Relaxed structures from a DFT study of the etch step *OH + *OH → *O + H2O(g) (H2O forming from OH and a neighbouring OH; once the site has reacted with 2 HF) on bare rutile TiO2(110)

They can include metastable forms and reference structures, such as a clean host or a free molecule. Learned potentials proposed many of the starting structures, and made any amorphous part.

A slab (H12O78Ti36), relaxed in r2SCAN+rVV10 with the first 54 atoms held:
126
Lattice="10.9719 0 0 3.3121 10.4601 0 0 0 22.5" pbc="T T F"
H 0.693 0.504 6
H 3.074 2.247 6
H 5.455 3.991 6
H 7.835 5.734 6
H 10.216 7.477 6
H 12.597 9.221 6
H 6.201 1.511 6.433
O 2.484 1.582 6.391
O 4.865 3.325 6.391
H 8.581 3.255 6.433
H 10.962 4.998 6.433
O 7.245 5.068 6.391
H 2.371 6.741 6.433
O 9.626 6.812 6.391
H 4.751 8.485 6.433
O 12.007 8.555 6.391
H 7.132 10.228 6.433
O 3.415 10.299 6.391
O 6.676 0.872 7.001
O 9.057 2.615 7.001
O 11.438 4.358 7.001
O 2.846 6.102 7.001
O 5.227 7.845 7.001
O 7.608 9.588 7.001
Ti 0 0 8.27
Ti 5.486 0 8.27
O 9.032 0.152 8.27
O 4.321 1.591 8.27
Ti 2.381 1.743 8.27
Ti 7.867 1.743 8.27
O 11.413 1.895 8.27
O 6.701 3.335 8.27
Ti 4.761 3.487 8.27
Ti 10.247 3.487 8.27
O 2.821 3.639 8.27
O 9.082 5.078 8.27
Ti 1.656 5.23 8.27
Ti 7.142 5.23 8.27
O 5.202 5.382 8.27
O 11.463 6.821 8.27
Ti 4.037 6.973 8.27
Ti 9.523 6.973 8.27
O 7.583 7.125 8.27
O 2.871 8.565 8.27
Ti 6.417 8.717 8.27
Ti 11.903 8.717 8.27
O 9.963 8.869 8.27
O 5.252 10.308 8.27
O 6.676 0.872 9.538
O 9.057 2.615 9.538
O 11.438 4.358 9.538
O 2.846 6.102 9.538
O 5.227 7.845 9.538
O 7.608 9.588 9.538
O 2.401 1.731 10.308
O 4.781 3.476 10.308
O 7.162 5.218 10.308
O 9.543 6.962 10.308
O 11.924 8.704 10.308
O 3.333 10.447 10.308
Ti 1.231 0.832 11.469
Ti 3.612 2.576 11.469
Ti 5.994 4.318 11.468
Ti 8.374 6.062 11.469
Ti 10.755 7.805 11.469
Ti 13.135 9.549 11.469
O 8.644 0.692 11.555
O 4.74 1.031 11.564
O 11.025 2.435 11.555
O 7.12 2.773 11.562
O 2.434 4.18 11.555
O 9.501 4.517 11.562
O 4.814 5.922 11.555
O 11.882 6.26 11.562
O 7.196 7.666 11.557
O 3.291 8.004 11.564
O 9.576 9.408 11.554
O 5.671 9.747 11.564
Ti 6.709 0.836 11.688
Ti 9.09 2.58 11.688
Ti 11.471 4.324 11.688
Ti 2.88 6.067 11.688
Ti 5.261 7.81 11.689
Ti 7.64 9.555 11.688
O 2.393 1.739 12.846
O 4.775 3.482 12.846
O 7.156 5.224 12.846
O 9.537 6.967 12.846
O 11.918 8.71 12.846
O 3.325 10.456 12.846
O 6.697 0.853 13.53
O 9.078 2.595 13.53
O 11.458 4.34 13.53
O 2.867 6.084 13.53
O 5.249 7.828 13.53
O 7.63 9.57 13.53
Ti 2.4 1.73 14.641
Ti 4.779 3.473 14.641
Ti 7.161 5.216 14.641
Ti 9.541 6.96 14.641
Ti 11.923 8.703 14.641
Ti 3.331 10.447 14.641
O 9.082 0.096 14.969
O 4.311 1.616 14.957
Ti 7.885 1.729 15.018
O 11.463 1.839 14.969
O 6.691 3.36 14.957
Ti 10.266 3.472 15.017
O 2.871 3.583 14.968
O 9.072 5.103 14.959
Ti 1.675 5.216 15.017
O 5.252 5.326 14.966
O 11.452 6.847 14.958
Ti 4.057 6.959 15.017
O 7.632 7.07 14.965
O 2.862 8.59 14.96
Ti 6.437 8.703 15.018
O 10.013 8.812 14.965
O 5.242 10.334 14.959
Ti 8.818 10.445 15.018
O 6.694 0.859 16.08
O 9.074 2.603 16.079
O 11.456 4.344 16.077
O 2.865 6.089 16.077
O 5.246 7.832 16.079
O 7.625 9.577 16.08

A slab (FH13O78Ti36), relaxed in r2SCAN+rVV10 with the first 54 atoms held:
128
Lattice="10.9719 0 0 3.3121 10.4601 0 0 0 22.5" pbc="T T F"
H 0.693 0.504 6
H 3.074 2.247 6
H 5.455 3.991 6
H 7.835 5.734 6
H 10.216 7.477 6
H 12.597 9.221 6
H 6.201 1.511 6.433
O 2.484 1.582 6.391
O 4.865 3.325 6.391
H 8.581 3.255 6.433
H 10.962 4.998 6.433
O 7.245 5.068 6.391
H 2.371 6.741 6.433
O 9.626 6.812 6.391
H 4.751 8.485 6.433
O 12.007 8.555 6.391
H 7.132 10.228 6.433
O 3.415 10.299 6.391
O 6.676 0.872 7.001
O 9.057 2.615 7.001
O 11.438 4.358 7.001
O 2.846 6.102 7.001
O 5.227 7.845 7.001
O 7.608 9.588 7.001
Ti 0 0 8.27
Ti 5.486 0 8.27
O 9.032 0.152 8.27
O 4.321 1.591 8.27
Ti 2.381 1.743 8.27
Ti 7.867 1.743 8.27
O 11.413 1.895 8.27
O 6.701 3.335 8.27
Ti 4.761 3.487 8.27
Ti 10.247 3.487 8.27
O 2.821 3.639 8.27
O 9.082 5.078 8.27
Ti 1.656 5.23 8.27
Ti 7.142 5.23 8.27
O 5.202 5.382 8.27
O 11.463 6.821 8.27
Ti 4.037 6.973 8.27
Ti 9.523 6.973 8.27
O 7.583 7.125 8.27
O 2.871 8.565 8.27
Ti 6.417 8.717 8.27
Ti 11.903 8.717 8.27
O 9.963 8.869 8.27
O 5.252 10.308 8.27
O 6.676 0.872 9.538
O 9.057 2.615 9.538
O 11.438 4.358 9.538
O 2.846 6.102 9.538
O 5.227 7.845 9.538
O 7.608 9.588 9.538
O 2.403 1.727 10.294
O 4.799 3.485 10.3
O 7.163 5.219 10.317
O 9.529 6.949 10.3
O 11.927 8.702 10.294
O 3.337 10.443 10.305
Ti 3.63 2.627 11.414
Ti 10.701 7.804 11.416
O 8.64 0.687 11.53
Ti 1.227 0.857 11.466
O 11.032 2.438 11.53
O 2.428 4.183 11.532
O 9.574 9.416 11.532
Ti 13.115 9.559 11.465
Ti 6.693 0.855 11.604
O 4.75 1.029 11.553
O 7.124 2.757 11.57
Ti 11.456 4.348 11.604
Ti 6.038 4.377 11.572
O 9.516 4.508 11.57
O 4.802 5.932 11.561
Ti 8.302 6.042 11.569
O 11.879 6.25 11.553
O 7.191 7.681 11.561
O 3.289 8.001 11.563
O 5.674 9.748 11.564
Ti 9.087 2.585 11.691
Ti 2.871 6.081 11.676
Ti 5.249 7.825 11.68
Ti 7.627 9.57 11.677
O 2.397 1.736 12.835
O 4.749 3.478 12.826
O 9.549 6.992 12.826
O 11.919 8.709 12.835
O 3.323 10.459 12.84
O 7.159 5.221 12.855
O 6.713 0.836 13.517
O 9.109 2.555 13.524
O 11.471 4.321 13.517
O 2.852 6.08 13.535
O 5.238 7.841 13.534
O 7.637 9.584 13.534
Ti 0.009 0.003 14.634
Ti 2.412 1.727 14.621
Ti 4.783 3.481 14.615
Ti 9.534 6.96 14.615
Ti 11.924 8.693 14.621
O 4.306 1.608 14.941
Ti 7.794 1.653 14.883
O 6.675 3.307 14.858
Ti 10.367 3.537 14.883
O 9.128 5.104 14.858
O 5.226 5.316 14.934
O 11.463 6.849 14.943
O 7.65 7.091 14.934
O 9.077 0.112 14.963
O 11.448 1.849 14.962
O 2.862 3.582 14.963
Ti 1.716 5.241 15.005
Ti 7.171 5.204 15.042
Ti 4.065 6.972 15.004
O 2.863 8.597 14.958
Ti 6.422 8.699 15.004
O 10.017 8.821 14.964
O 5.234 10.334 14.959
Ti 8.784 10.412 15.004
O 6.693 0.872 16.051
O 9.038 2.652 16.108
O 11.444 4.35 16.051
O 2.873 6.097 16.083
O 5.257 7.817 16.077
O 7.615 9.571 16.083
H 8.672 3.152 16.849
F 7.282 5.052 16.814

A slab (F2H14O78Ti36), relaxed in r2SCAN+rVV10 with the first 54 atoms held:
130
Lattice="10.9719 0 0 3.3121 10.4601 0 0 0 22.5" pbc="T T F"
H 0.693 0.504 6
H 3.074 2.247 6
H 5.455 3.991 6
H 7.835 5.734 6
H 10.216 7.477 6
H 12.597 9.221 6
H 6.201 1.511 6.433
O 2.484 1.582 6.391
O 4.865 3.325 6.391
H 8.581 3.255 6.433
H 10.962 4.998 6.433
O 7.245 5.068 6.391
H 2.371 6.741 6.433
O 9.626 6.812 6.391
H 4.751 8.485 6.433
O 12.007 8.555 6.391
H 7.132 10.228 6.433
O 3.415 10.299 6.391
O 6.676 0.872 7.001
O 9.057 2.615 7.001
O 11.438 4.358 7.001
O 2.846 6.102 7.001
O 5.227 7.845 7.001
O 7.608 9.588 7.001
Ti 0 0 8.27
Ti 5.486 0 8.27
O 9.032 0.152 8.27
O 4.321 1.591 8.27
Ti 2.381 1.743 8.27
Ti 7.867 1.743 8.27
O 11.413 1.895 8.27
O 6.701 3.335 8.27
Ti 4.761 3.487 8.27
Ti 10.247 3.487 8.27
O 2.821 3.639 8.27
O 9.082 5.078 8.27
Ti 1.656 5.23 8.27
Ti 7.142 5.23 8.27
O 5.202 5.382 8.27
O 11.463 6.821 8.27
Ti 4.037 6.973 8.27
Ti 9.523 6.973 8.27
O 7.583 7.125 8.27
O 2.871 8.565 8.27
Ti 6.417 8.717 8.27
Ti 11.903 8.717 8.27
O 9.963 8.869 8.27
O 5.252 10.308 8.27
O 6.676 0.872 9.538
O 9.057 2.615 9.538
O 11.438 4.358 9.538
O 2.846 6.102 9.538
O 5.227 7.845 9.538
O 7.608 9.588 9.538
O 2.401 1.732 10.281
O 4.79 3.487 10.294
O 7.158 5.221 10.302
O 9.542 6.963 10.301
O 11.927 8.705 10.302
O 3.324 10.439 10.294
Ti 1.189 0.823 11.405
Ti 3.609 2.647 11.405
O 8.635 0.706 11.53
O 4.747 1.028 11.535
O 11.016 2.441 11.522
O 7.127 2.763 11.543
O 2.424 4.186 11.532
Ti 8.334 6.076 11.495
O 7.193 7.687 11.547
Ti 10.75 7.853 11.496
O 9.563 9.429 11.538
O 5.679 9.742 11.545
Ti 6.665 0.879 11.573
Ti 9.098 2.583 11.575
Ti 6.047 4.4 11.595
Ti 11.451 4.36 11.626
O 9.511 4.5 11.551
O 4.802 5.935 11.557
O 11.882 6.242 11.558
O 3.301 7.994 11.569
Ti 13.039 9.523 11.596
Ti 7.621 9.57 11.626
Ti 2.867 6.093 11.665
Ti 5.238 7.83 11.664
O 0.033 0.004 12.821
O 2.395 1.738 12.826
O 4.756 3.472 12.822
O 7.162 5.223 12.845
O 9.537 6.969 12.809
O 11.914 8.712 12.844
O 6.683 0.886 13.51
O 9.087 2.573 13.51
O 11.466 4.32 13.523
O 2.858 6.074 13.534
O 5.252 7.845 13.534
O 7.615 9.6 13.523
Ti 10.97 0 14.611
Ti 2.396 1.733 14.597
Ti 4.796 3.467 14.611
Ti 9.54 6.965 14.587
Ti 7.882 1.732 14.673
O 6.679 3.285 14.85
O 9.089 0.179 14.857
O 4.321 1.604 14.943
O 11.448 1.862 14.947
Ti 10.372 3.551 14.922
O 9.122 5.097 14.852
O 5.221 5.311 14.928
O 11.442 6.834 14.918
O 7.639 7.092 14.925
O 2.888 8.614 14.922
O 9.959 8.829 14.859
Ti 8.706 10.375 14.922
O 2.868 3.585 14.962
Ti 1.731 5.232 14.992
Ti 7.173 5.234 15.011
Ti 4.055 6.962 14.988
Ti 6.377 8.692 14.992
Ti 11.909 8.692 15.013
O 5.24 10.34 14.956
O 6.744 0.823 16.095
O 9.021 2.645 16.093
O 11.453 4.361 16.064
O 2.859 6.115 16.075
O 5.246 7.812 16.076
O 7.624 9.566 16.064
H 7.192 0.277 16.756
H 8.575 3.189 16.756
F 7.278 5.028 16.784
F 11.809 8.889 16.787

A slab (F2H14O78Ti36), relaxed in r2SCAN+rVV10 with the first 54 atoms held:
130
Lattice="10.9719 0 0 3.3121 10.4601 0 0 0 22.5" pbc="T T F"
H 0.693 0.504 6
H 3.074 2.247 6
H 5.455 3.991 6
H 7.835 5.734 6
H 10.216 7.477 6
H 12.597 9.221 6
H 6.201 1.511 6.433
O 2.484 1.582 6.391
O 4.865 3.325 6.391
H 8.581 3.255 6.433
H 10.962 4.998 6.433
O 7.245 5.068 6.391
H 2.371 6.741 6.433
O 9.626 6.812 6.391
H 4.751 8.485 6.433
O 12.007 8.555 6.391
H 7.132 10.228 6.433
O 3.415 10.299 6.391
O 6.676 0.872 7.001
O 9.057 2.615 7.001
O 11.438 4.358 7.001
O 2.846 6.102 7.001
O 5.227 7.845 7.001
O 7.608 9.588 7.001
Ti 0 0 8.27
Ti 5.486 0 8.27
O 9.032 0.152 8.27
O 4.321 1.591 8.27
Ti 2.381 1.743 8.27
Ti 7.867 1.743 8.27
O 11.413 1.895 8.27
O 6.701 3.335 8.27
Ti 4.761 3.487 8.27
Ti 10.247 3.487 8.27
O 2.821 3.639 8.27
O 9.082 5.078 8.27
Ti 1.656 5.23 8.27
Ti 7.142 5.23 8.27
O 5.202 5.382 8.27
O 11.463 6.821 8.27
Ti 4.037 6.973 8.27
Ti 9.523 6.973 8.27
O 7.583 7.125 8.27
O 2.871 8.565 8.27
Ti 6.417 8.717 8.27
Ti 11.903 8.717 8.27
O 9.963 8.869 8.27
O 5.252 10.308 8.27
O 6.676 0.872 9.538
O 9.057 2.615 9.538
O 11.438 4.358 9.538
O 2.846 6.102 9.538
O 5.227 7.845 9.538
O 7.608 9.588 9.538
O 2.407 1.723 10.291
O 4.801 3.478 10.287
O 7.188 5.231 10.314
O 9.524 6.943 10.315
O 11.916 8.688 10.287
O 3.34 10.44 10.291
Ti 3.64 2.618 11.421
Ti 13.089 9.534 11.421
O 8.644 0.698 11.511
Ti 1.213 0.859 11.462
O 11.026 2.433 11.501
O 2.429 4.181 11.511
Ti 6.057 4.412 11.498
O 4.803 5.934 11.533
Ti 10.646 7.776 11.498
O 9.568 9.424 11.534
Ti 6.697 0.85 11.626
O 4.752 1.029 11.553
Ti 9.071 2.588 11.579
O 7.14 2.756 11.559
Ti 11.468 4.349 11.579
O 9.519 4.493 11.578
Ti 2.873 6.082 11.626
O 11.893 6.236 11.56
O 7.183 7.683 11.574
O 3.289 7.991 11.554
O 5.674 9.742 11.558
Ti 8.359 6.083 11.699
Ti 5.252 7.831 11.666
Ti 7.622 9.57 11.666
O 0.013 0.002 12.829
O 2.389 1.741 12.829
O 4.746 3.479 12.81
O 11.93 8.74 12.81
O 7.13 5.211 12.855
O 9.56 6.99 12.855
O 6.718 0.832 13.519
O 9.131 2.54 13.509
O 11.498 4.274 13.509
O 2.883 6.057 13.518
O 5.229 7.836 13.534
O 7.627 9.593 13.534
Ti 0.011 0.004 14.618
Ti 2.385 1.741 14.618
Ti 4.796 3.462 14.592
Ti 11.928 8.686 14.591
Ti 10.251 3.494 14.677
O 9.115 5.046 14.73
O 6.666 3.281 14.819
O 11.537 6.847 14.818
O 4.298 1.604 14.939
Ti 7.793 1.633 14.919
Ti 1.798 5.273 14.92
O 5.22 5.306 14.933
O 7.631 7.073 14.894
O 2.879 8.6 14.938
O 10.043 8.839 14.931
O 9.088 0.123 14.963
O 11.441 1.87 14.954
O 2.846 3.586 14.965
Ti 7.156 5.205 14.971
Ti 4.098 6.997 14.99
Ti 9.558 6.958 14.97
Ti 6.438 8.703 14.989
O 5.238 10.341 14.959
Ti 8.772 10.417 14.99
O 6.681 0.864 16.061
O 9.032 2.679 16.089
O 11.396 4.41 16.089
O 2.864 6.104 16.061
O 5.268 7.819 16.076
O 7.632 9.55 16.076
H 8.611 3.277 16.724
F 7.342 4.979 16.74
H 10.955 4.992 16.726
F 9.715 6.719 16.739

A slab (F2H14O78Ti36), relaxed in r2SCAN+rVV10 with the first 54 atoms held:
130
Lattice="10.9719 0 0 3.3121 10.4601 0 0 0 25" pbc="T T F"
H 0.693 0.504 6
H 3.074 2.247 6
H 5.455 3.991 6
H 7.835 5.734 6
H 10.216 7.477 6
H 12.597 9.221 6
H 6.201 1.511 6.433
O 2.484 1.582 6.391
O 4.865 3.325 6.391
H 8.581 3.255 6.433
H 10.962 4.998 6.433
O 7.245 5.068 6.391
H 2.371 6.741 6.433
O 9.626 6.812 6.391
H 4.751 8.485 6.433
O 12.007 8.555 6.391
H 7.132 10.228 6.433
O 3.415 10.299 6.391
O 6.676 0.872 7.001
O 9.057 2.615 7.001
O 11.438 4.358 7.001
O 2.846 6.102 7.001
O 5.227 7.845 7.001
O 7.608 9.588 7.001
Ti 0 0 8.27
Ti 5.486 0 8.27
O 9.032 0.152 8.27
O 4.321 1.591 8.27
Ti 2.381 1.743 8.27
Ti 7.867 1.743 8.27
O 11.413 1.895 8.27
O 6.701 3.335 8.27
Ti 4.761 3.487 8.27
Ti 10.247 3.487 8.27
O 2.821 3.639 8.27
O 9.082 5.078 8.27
Ti 1.656 5.23 8.27
Ti 7.142 5.23 8.27
O 5.202 5.382 8.27
O 11.463 6.821 8.27
Ti 4.037 6.973 8.27
Ti 9.523 6.973 8.27
O 7.583 7.125 8.27
O 2.871 8.565 8.27
Ti 6.417 8.717 8.27
Ti 11.903 8.717 8.27
O 9.963 8.869 8.27
O 5.252 10.308 8.27
O 6.676 0.872 9.538
O 9.057 2.615 9.538
O 11.438 4.358 9.538
O 2.846 6.102 9.538
O 5.227 7.845 9.538
O 7.608 9.588 9.538
O 2.407 1.722 10.291
O 4.801 3.478 10.287
O 7.188 5.231 10.314
O 9.524 6.942 10.315
O 11.916 8.688 10.287
O 3.34 10.44 10.291
Ti 3.641 2.616 11.421
Ti 13.092 9.53 11.421
O 8.643 0.698 11.51
Ti 1.215 0.856 11.462
O 11.027 2.433 11.5
O 2.429 4.181 11.51
Ti 6.058 4.41 11.497
O 4.803 5.934 11.534
Ti 10.646 7.775 11.497
O 9.568 9.424 11.533
Ti 6.697 0.849 11.626
O 4.752 1.029 11.553
Ti 9.073 2.584 11.579
O 7.14 2.756 11.559
Ti 11.467 4.348 11.579
O 9.519 4.493 11.578
Ti 2.874 6.079 11.626
O 11.893 6.236 11.559
O 7.183 7.683 11.574
O 3.289 7.991 11.553
O 5.674 9.742 11.558
Ti 8.361 6.081 11.699
Ti 5.254 7.829 11.667
Ti 7.624 9.568 11.666
O 0.013 0.001 12.829
O 2.389 1.741 12.829
O 4.745 3.479 12.81
O 11.93 8.74 12.81
O 7.129 5.211 12.855
O 9.56 6.99 12.855
O 6.718 0.831 13.519
O 9.131 2.54 13.509
O 11.498 4.274 13.509
O 2.883 6.057 13.518
O 5.228 7.835 13.534
O 7.628 9.593 13.534
Ti 0.011 0.006 14.618
Ti 2.386 1.742 14.618
Ti 4.795 3.463 14.592
Ti 11.93 8.686 14.591
Ti 10.25 3.495 14.678
O 9.115 5.046 14.729
O 6.666 3.281 14.818
O 11.537 6.847 14.818
O 4.297 1.603 14.938
Ti 7.793 1.632 14.919
Ti 1.797 5.275 14.919
O 5.219 5.307 14.932
O 7.63 7.074 14.894
O 2.879 8.6 14.938
O 10.043 8.839 14.933
O 9.087 0.122 14.964
O 11.441 1.869 14.953
O 2.845 3.586 14.964
Ti 7.157 5.204 14.97
Ti 4.099 6.995 14.991
Ti 9.556 6.961 14.971
Ti 6.438 8.704 14.989
O 5.238 10.34 14.958
Ti 8.772 10.417 14.99
O 6.681 0.865 16.061
O 9.032 2.68 16.089
O 11.396 4.41 16.089
O 2.865 6.103 16.061
O 5.268 7.819 16.076
O 7.632 9.55 16.076
H 8.61 3.277 16.725
F 7.341 4.979 16.738
H 10.955 4.992 16.725
F 9.713 6.716 16.739

A slab (F2H12O77Ti36), relaxed in r2SCAN+rVV10 with the first 54 atoms held:
127
Lattice="10.9719 0 0 3.3121 10.4601 0 0 0 25" pbc="T T F"
H 0.693 0.504 6
H 3.074 2.247 6
H 5.455 3.991 6
H 7.835 5.734 6
H 10.216 7.477 6
H 12.597 9.221 6
H 6.201 1.511 6.433
O 2.484 1.582 6.391
O 4.865 3.325 6.391
H 8.581 3.255 6.433
H 10.962 4.998 6.433
O 7.245 5.068 6.391
H 2.371 6.741 6.433
O 9.626 6.812 6.391
H 4.751 8.485 6.433
O 12.007 8.555 6.391
H 7.132 10.228 6.433
O 3.415 10.298 6.391
O 6.676 0.872 7.001
O 9.057 2.615 7.001
O 11.438 4.358 7.001
O 2.846 6.102 7.001
O 5.227 7.845 7.001
O 7.608 9.588 7.001
Ti 0 0 8.27
Ti 5.486 0 8.27
O 9.032 0.152 8.27
O 4.321 1.591 8.27
Ti 2.381 1.743 8.27
Ti 7.867 1.743 8.27
O 11.413 1.895 8.27
O 6.701 3.335 8.27
Ti 4.761 3.487 8.27
Ti 10.247 3.487 8.27
O 2.822 3.639 8.27
O 9.082 5.078 8.27
Ti 1.656 5.23 8.27
Ti 7.142 5.23 8.27
O 5.202 5.382 8.27
O 11.463 6.821 8.27
Ti 4.037 6.973 8.27
Ti 9.523 6.973 8.27
O 7.583 7.125 8.27
O 2.871 8.565 8.27
Ti 6.417 8.717 8.27
Ti 11.903 8.717 8.27
O 9.964 8.869 8.27
O 5.252 10.308 8.27
O 6.676 0.872 9.538
O 9.057 2.615 9.538
O 11.438 4.358 9.538
O 2.846 6.102 9.538
O 5.227 7.845 9.538
O 7.608 9.588 9.538
O 2.395 1.737 10.297
O 4.789 3.489 10.289
O 7.189 5.232 10.316
O 9.527 6.941 10.317
O 11.916 8.69 10.289
O 3.331 10.458 10.296
Ti 3.647 2.618 11.428
Ti 13.074 9.545 11.429
O 8.641 0.702 11.517
Ti 1.224 0.845 11.471
Ti 9.064 2.597 11.487
O 7.136 2.759 11.538
O 2.427 4.195 11.548
Ti 6.07 4.412 11.512
O 4.798 5.938 11.528
Ti 2.878 6.09 11.483
Ti 10.635 7.774 11.509
O 3.289 7.993 11.53
O 4.746 1.032 11.555
O 11.016 2.446 11.552
O 9.524 4.487 11.605
O 11.901 6.236 11.577
O 7.177 7.685 11.586
O 9.565 9.427 11.553
O 5.666 9.747 11.557
Ti 6.695 0.856 11.703
Ti 11.456 4.346 11.698
Ti 8.342 6.105 11.723
Ti 5.242 7.835 11.71
Ti 7.629 9.574 11.679
O 2.387 1.744 12.833
O 4.753 3.477 12.823
O 11.943 8.724 12.82
O 3.324 10.458 12.841
O 7.141 5.196 12.861
O 9.564 6.982 12.856
O 6.693 0.854 13.546
O 9.008 2.514 13.476
O 2.949 6.137 13.479
O 7.61 9.606 13.535
O 11.483 4.322 13.617
O 5.222 7.853 13.552
Ti 2.378 1.757 14.623
Ti 4.785 3.48 14.609
Ti 11.91 8.7 14.606
Ti 3.328 10.449 14.633
Ti 10.05 3.337 14.65
Ti 1.882 5.368 14.661
O 6.642 3.302 14.896
O 9.15 5.056 14.853
O 5.216 5.328 14.924
O 11.522 6.809 14.875
O 7.626 7.078 14.864
O 10.051 8.851 14.902
O 9.07 0.096 14.967
O 4.279 1.629 14.96
Ti 7.816 1.672 15.047
O 11.431 1.906 14.954
O 2.806 3.622 14.953
Ti 9.554 6.944 15.043
O 2.889 8.61 14.96
Ti 6.472 8.705 15.003
O 5.229 10.361 14.972
Ti 8.791 10.44 15.009
Ti 7.146 5.21 15.063
Ti 4.118 7.021 15.054
O 9.072 2.636 15.99
O 2.845 6.083 16.002
O 6.653 0.841 16.119
O 5.294 7.844 16.115
O 7.641 9.556 16.085
F 7.2 5.175 16.814
F 9.598 6.936 16.802

A slab (F2H12O77Ti36), relaxed in r2SCAN+rVV10 with the first 54 atoms held:
127
Lattice="10.9719 0 0 3.3121 10.4601 0 0 0 25" pbc="T T F"
H 0.69 0.5 6
H 3.07 2.25 6
H 5.45 3.99 6
H 7.84 5.73 6
H 10.22 7.48 6
H 12.6 9.22 6
H 6.2 1.51 6.43
O 2.48 1.58 6.39
O 4.86 3.33 6.39
H 8.58 3.25 6.43
H 10.96 5 6.43
O 7.25 5.07 6.39
H 2.37 6.74 6.43
O 9.63 6.81 6.39
H 4.75 8.48 6.43
O 12.01 8.56 6.39
H 7.13 10.23 6.43
O 3.42 10.3 6.39
O 6.68 0.87 7
O 9.06 2.62 7
O 11.44 4.36 7
O 2.85 6.1 7
O 5.23 7.85 7
O 7.61 9.59 7
Ti 0 0 8.27
Ti 5.49 0 8.27
O 9.03 0.15 8.27
O 4.32 1.59 8.27
Ti 2.38 1.74 8.27
Ti 7.87 1.74 8.27
O 11.41 1.9 8.27
O 6.7 3.33 8.27
Ti 4.76 3.49 8.27
Ti 10.25 3.49 8.27
O 2.82 3.64 8.27
O 9.08 5.08 8.27
Ti 1.66 5.23 8.27
Ti 7.14 5.23 8.27
O 5.2 5.38 8.27
O 11.46 6.82 8.27
Ti 4.04 6.97 8.27
Ti 9.52 6.97 8.27
O 7.58 7.13 8.27
O 2.87 8.56 8.27
Ti 6.42 8.72 8.27
Ti 11.9 8.72 8.27
O 9.96 8.87 8.27
O 5.25 10.31 8.27
O 6.68 0.87 9.54
O 9.06 2.62 9.54
O 11.44 4.36 9.54
O 2.85 6.1 9.54
O 5.23 7.85 9.54
O 7.61 9.59 9.54
O 2.418 1.742 10.298
O 4.786 3.477 10.315
O 7.143 5.211 10.298
O 9.541 6.969 10.294
O 11.923 8.713 10.306
O 3.33 10.446 10.294
Ti 1.25 0.89 11.414
Ti 8.316 6.063 11.413
O 8.65 0.703 11.544
O 11.018 2.439 11.529
O 2.428 4.197 11.545
O 9.496 4.511 11.54
O 11.887 6.268 11.543
O 7.186 7.672 11.547
Ti 10.724 7.829 11.467
Ti 13.13 9.577 11.47
O 4.749 1.019 11.577
Ti 3.657 2.643 11.575
Ti 9.074 2.603 11.586
O 7.14 2.768 11.571
Ti 5.913 4.302 11.582
O 4.8 5.938 11.557
Ti 2.864 6.086 11.591
O 3.285 8.001 11.555
O 9.577 9.413 11.552
O 5.674 9.746 11.56
Ti 6.698 0.855 11.688
Ti 11.454 4.347 11.683
Ti 5.251 7.837 11.681
Ti 7.624 9.578 11.675
O 2.374 1.736 12.825
O 4.777 3.481 12.85
O 7.171 5.24 12.829
O 9.544 6.962 12.833
O 11.918 8.714 12.845
O 3.327 10.454 12.837
O 6.719 0.848 13.537
O 9.106 2.61 13.523
O 11.446 4.352 13.51
O 2.836 6.092 13.521
O 5.235 7.84 13.535
O 7.63 9.562 13.534
Ti 2.396 1.757 14.618
Ti 7.146 5.227 14.621
Ti 9.549 6.943 14.621
Ti 11.918 8.713 14.639
Ti 3.34 10.449 14.624
O 4.283 1.592 14.908
O 6.727 3.372 14.913
Ti 10.163 3.4 14.875
O 2.816 3.592 14.917
O 9.093 5.097 14.944
Ti 1.781 5.295 14.868
O 5.271 5.367 14.915
O 9.073 0.099 14.966
Ti 7.848 1.704 15.008
O 11.447 1.86 14.952
O 11.462 6.833 14.954
Ti 4.099 6.996 15.005
O 7.642 7.076 14.958
O 2.863 8.594 14.957
Ti 6.45 8.72 15.008
O 10.016 8.813 14.968
O 5.236 10.34 14.951
Ti 8.803 10.435 15.003
Ti 4.792 3.463 15.112
O 9.081 2.609 16.049
F 11.454 4.352 16.049
O 2.873 6.072 16.041
O 6.668 0.876 16.078
O 5.255 7.844 16.085
O 7.627 9.58 16.083
F 4.775 3.475 16.864
